Relaxed point defects in HfC (Fm-3m)

Each is one defect in a periodic cell, named by the atoms that it adds and removes. Nearby atoms may have rearranged, and its site needn't be the most stable one. Unless it was free, the lattice is the bulk crystal's, which may come from another functional.

Cu in place of one Hf atom (C27CuHf26, net moment 0.9 μB), relaxed in r2SCAN:
54
Lattice="6.9609 0 -6.9609 -6.9609 -6.9609 0 0 6.9609 -6.9609" pbc="T T T"
Hf -2.299 0.003 -11.617
C 0.005 0.003 -11.563
Hf 0.005 2.306 -11.617
C 2.319 2.317 -11.606
C 4.651 4.649 -11.606
Hf -2.314 -2.316 -9.278
C 0.005 -2.316 -9.278
Hf 2.324 -2.316 -9.278
Hf -4.653 0.003 -9.263
C -2.314 0.003 -9.278
Hf 0.005 0.003 -9.291
C 2.323 0.003 -9.278
Hf -2.314 2.322 -9.278
C 0.005 2.321 -9.278
Hf 2.324 2.322 -9.278
C 4.651 2.317 -9.273
C 2.319 4.649 -9.273
Hf 0.005 4.66 -9.263
Hf -2.299 -4.655 -6.959
C 0.005 -4.602 -6.959
Hf -4.653 -2.301 -6.959
C -2.314 -2.316 -6.959
Hf 0.005 -2.329 -6.959
C 2.323 -2.316 -6.959
Cu -6.956 0.003 -6.959
C -4.6 0.003 -6.959
Hf -2.327 0.003 -6.959
C 0.005 0.003 -6.959
Hf 2.336 0.003 -6.959
C 4.609 0.003 -6.959
Hf -4.653 2.306 -6.959
C -2.314 2.321 -6.959
Hf 0.005 2.334 -6.959
C 2.323 2.321 -6.959
C 0.005 4.607 -6.959
Hf -2.299 4.66 -6.959
Hf -6.956 -2.301 -4.656
Hf -4.653 0.003 -4.656
Hf -4.637 -4.639 -4.64
C -2.31 -4.644 -4.645
C -4.642 -2.312 -4.645
Hf -2.314 -2.316 -4.64
C 0.005 -2.316 -4.641
Hf 2.324 -2.316 -4.64
C -2.314 0.003 -4.641
Hf 0.005 0.003 -4.628
C 2.323 0.003 -4.641
Hf -2.314 2.322 -4.64
C 0.005 2.321 -4.641
C 0.004 0.003 -2.355
Hf -6.956 -4.655 -2.302
C -4.642 -4.644 -2.313
C -2.309 -2.312 -2.312
Hf -2.299 0.003 -2.302

Cu in place of one C atom (C26CuHf27), relaxed in r2SCAN:
54
Lattice="6.9609 0 -6.9609 -6.9609 -6.9609 0 0 6.9609 -6.9609" pbc="T T T"
Hf 0.001 0.001 -13.92
Hf 4.639 4.639 -13.92
C -0.004 -0.004 -11.602
Cu 2.32 2.32 -11.602
C 4.644 4.644 -11.602
Hf 6.957 4.644 -11.602
Hf 4.644 6.957 -11.602
C 0 -2.32 -9.281
Hf 2.32 -2.317 -9.278
C -2.32 0 -9.281
Hf 0.001 0.001 -9.283
C 2.32 -0.004 -9.277
Hf 4.639 0.001 -9.283
Hf -2.317 2.32 -9.278
C -0.004 2.32 -9.277
C 4.644 2.32 -9.277
Hf 6.957 2.32 -9.278
Hf 0.001 4.639 -9.283
C 2.32 4.644 -9.277
Hf 4.639 4.639 -9.283
Hf 2.32 6.957 -9.278
Hf 2.32 2.32 -9.118
C -0.004 -4.641 -6.965
C -2.32 -2.32 -6.961
Hf 0.001 -2.322 -6.959
C 2.32 -2.316 -6.965
C -4.641 -0.004 -6.965
Hf -2.322 0.001 -6.959
C 0 0 -6.961
Hf 2.32 -0.004 -6.964
C 4.641 0 -6.961
C -2.316 2.32 -6.965
Hf -0.004 2.32 -6.964
C 2.32 2.32 -6.957
Hf 4.644 2.32 -6.964
C 0 4.641 -6.961
Hf 2.32 4.644 -6.964
C -2.324 -4.641 -4.641
Hf -0.163 -4.641 -4.641
C -4.641 -2.324 -4.641
Hf -2.317 -2.317 -4.641
C -0.004 -2.316 -4.641
Hf 2.32 -2.157 -4.641
Hf -4.641 -0.163 -4.641
C -2.316 -0.004 -4.641
Hf -0.004 -0.004 -4.641
C 2.32 0.004 -4.641
Hf -2.157 2.32 -4.641
C 0.004 2.32 -4.641
Hf 2.32 2.32 -4.641
C -4.641 -4.641 -2.324
C -2.32 -2.32 -2.32
C 0 0 -2.32
Hf -4.641 -4.641 -0.163
